Relaxed crystal structures

SrBi2O6 (P-31m), relaxed in r2SCAN:
{"group": "P-31m", "cell": {"a": 5.571, "c": 5.369}, "sites": [["Sr", "1a", 0, 0, 0], ["Bi", "2d", "1/3", "2/3", 0.5], ["O", "6k", 0.3706, 0, 0.2831]]}

SrBi2O6 (P-31m), relaxed in HSEsol:
{"group": "P-31m", "cell": {"a": 5.502, "c": 5.322}, "sites": [["Sr", "1a", 0, 0, 0], ["Bi", "2d", "1/3", "2/3", 0.5], ["O", "6k", 0.3705, 0, 0.2854]]}

Bi2CdO4 (I41/amd), relaxed in r2SCAN:
{"group": "I4_1/amd", "origin": 2, "cell": {"a": 14.577, "c": 9.331}, "sites": [["Bi", "16g", 0.1581, 0.4081, 0.875], ["Bi", "16h", 0, 0.1107, 0.2231], ["Cd", "16f", 0.3907, 0, 0], ["O", "16g", 0.3945, 0.6445, 0.875], ["O", "16h", 0, 0.0178, 0.6848], ["O", "32i", 0.1559, 0.052, 0.1179]]}

Bi2CdO4 (P2/c), relaxed in r2SCAN:
{"group": "P2/c", "cell": {"a": 7.313, "b": 7.295, "c": 5.895, "beta": 128.44}, "sites": [["Bi", "2e", 0, 0.1016, 0.25], ["Bi", "2f", 0.5, 0.6343, 0.25], ["Cd", "2e", 0, 0.6366, 0.25], ["O", "4g", 0.8105, 0.8897, 0.2538], ["O", "4g", 0.2671, 0.4562, 0.2574]]}

Bi2CdO4 (P-1), relaxed in r2SCAN:
{"group": "P-1", "cell": {"a": 8.031, "b": 7.274, "c": 5.972, "alpha": 91.98, "beta": 132.96, "gamma": 98.43}, "sites": [["Bi", "2i", 0.8726, 0.0726, 0.1176], ["Bi", "2i", 0.5921, 0.6565, 0.3025], ["Cd", "2i", 0.0625, 0.6527, 0.2928], ["O", "2i", 0.864, 0.7976, 0.3479], ["O", "2i", 0.1698, 0.9718, 0.2983], ["O", "2i", 0.0754, 0.3533, 0.1934], ["O", "2i", 0.6346, 0.3907, 0.2256]]}

RbAgBi2O4 (C2/m), relaxed in r2SCAN:
{"group": "C2/m", "cell": {"a": 14.712, "b": 3.499, "c": 6.647, "beta": 100.56}, "sites": [["Rb", "2a", 0, 0, 0], ["Ag", "2d", 0, 0.5, 0.5], ["Bi", "4i", 0.2055, 0, 0.7744], ["O", "4i", 0.1963, 0, 0.0872], ["O", "4i", 0.3991, 0, 0.2447]]}

Ba2Bi2O5 (P21/c), relaxed in r2SCAN:
{"group": "P2_1/c", "cell": {"a": 7.415, "b": 7.543, "c": 6.167, "beta": 100.4}, "sites": [["Ba", "4e", 0.3664, 0.0759, 0.2243], ["Bi", "4e", 0.1293, 0.6199, 0.2298], ["O", "2a", 0, 0, 0], ["O", "4e", 0.3089, 0.7313, 0.961], ["O", "4e", 0.3138, 0.0874, 0.7567]]}
